Relaxed structures: P63/mmc CrSb(10-10) on Fm-3m Al(100)

2 cells of CrSb(10-10) on 6 of Al(100), with [0001] along [011]; the film is strained by +2.3% and +1.4% in the plane and −2.0% along its normal. The learned potential PET-MAD placed the film on the substrate, for up to three pairs of terminations. DFT then relaxed up to 6 Å on each side of the interface, with the rest of the substrate held and the rest of the film rigid, and the same atoms of each slab alone.

The interface (36 Al, 16 Cr and 16 Sb atoms), relaxed in r2SCAN+rVV10:
68
Lattice="5.6254 0 0 0 8.4381 0 0 0 38.4" pbc="T T F"
Al 1.404 1.403 6.83
Al 4.217 1.403 6.83
Al 1.404 4.216 6.83
Al 4.217 4.216 6.83
Al 1.404 7.028 6.83
Al 4.217 7.028 6.83
Al 2.81 2.811 8.86
Al 5.623 2.811 8.86
Al 2.81 5.624 8.86
Al 5.623 5.624 8.86
Al 2.81 8.436 8.86
Al 5.623 8.436 8.86
Al 1.406 1.406 10.874
Al 4.219 1.406 10.874
Al 1.406 4.219 10.874
Al 4.219 4.219 10.874
Al 1.406 7.032 10.874
Al 4.219 7.032 10.874
Al 2.829 0.011 12.887
Al 2.823 2.812 12.883
Al 5.601 2.825 12.92
Al 2.837 5.606 12.908
Al 5.621 5.616 12.872
Al 5.612 8.429 12.878
Al 1.336 1.407 14.838
Al 1.437 4.213 14.82
Al 1.453 7.058 14.826
Al 4.225 1.407 14.931
Al 4.206 6.973 14.903
Al 4.24 4.176 15.061
Al 0.319 5.649 16.744
Al 2.777 0.031 16.792
Al 2.532 2.749 16.802
Al 5.588 0.035 16.865
Al 4.425 3.937 18.103
Al 4.071 6.701 18.245
Sb 1.377 1.256 19.069
Sb 1.575 5.462 19.149
Cr 2.932 3.327 20.295
Cr 0.035 7.547 20.323
Cr 0.077 3.377 20.354
Cr 2.865 7.632 20.367
Sb 4.319 1.254 21.483
Sb 4.276 5.47 21.515
Sb 1.497 3.36 22.714
Sb 1.461 7.582 22.731
Cr 0.067 1.256 23.884
Cr 2.897 1.251 23.88
Cr 0.061 5.467 23.894
Cr 2.898 5.471 23.896
Sb 4.295 3.361 25.08
Sb 4.295 7.58 25.08
Sb 1.482 1.251 26.257
Sb 1.482 5.47 26.257
Cr 0.076 3.361 27.434
Cr 2.888 3.361 27.434
Cr 0.076 7.58 27.434
Cr 2.888 7.58 27.434
Sb 4.295 1.251 28.611
Sb 4.295 5.471 28.611
Sb 1.482 3.361 29.788
Sb 1.482 7.58 29.788
Cr 0.076 1.251 30.965
Cr 2.888 1.251 30.965
Cr 0.076 5.47 30.965
Cr 2.888 5.47 30.965
Sb 4.295 3.361 32.142
Sb 4.295 7.58 32.142

The strained slab of P63/mmc CrSb(10-10) alone (16 Cr and 16 Sb atoms), relaxed in r2SCAN+rVV10:
32
Lattice="5.6254 0 0 0 8.4381 0 0 0 26.88" pbc="T T F"
Sb 1.661 1.583 7.044
Sb 1.661 5.803 7.044
Cr 0.281 3.693 8.149
Cr 3.04 3.693 8.149
Cr 0.281 7.912 8.149
Cr 3.04 7.912 8.149
Sb 4.473 1.583 9.218
Sb 4.473 5.803 9.218
Sb 1.66 3.693 10.54
Sb 1.66 7.912 10.54
Cr 0.241 1.583 11.665
Cr 3.08 1.583 11.665
Cr 0.241 5.803 11.665
Cr 3.08 5.803 11.665
Sb 4.473 3.693 12.851
Sb 4.473 7.912 12.851
Sb 1.66 1.583 14.028
Sb 1.66 5.803 14.028
Cr 0.254 3.693 15.205
Cr 3.067 3.693 15.205
Cr 0.254 7.912 15.205
Cr 3.067 7.912 15.205
Sb 4.473 1.583 16.383
Sb 4.473 5.803 16.383
Sb 1.66 3.693 17.559
Sb 1.66 7.912 17.559
Cr 0.254 1.583 18.736
Cr 3.067 1.583 18.736
Cr 0.254 5.803 18.736
Cr 3.067 5.803 18.736
Sb 4.473 3.693 19.913
Sb 4.473 7.912 19.913
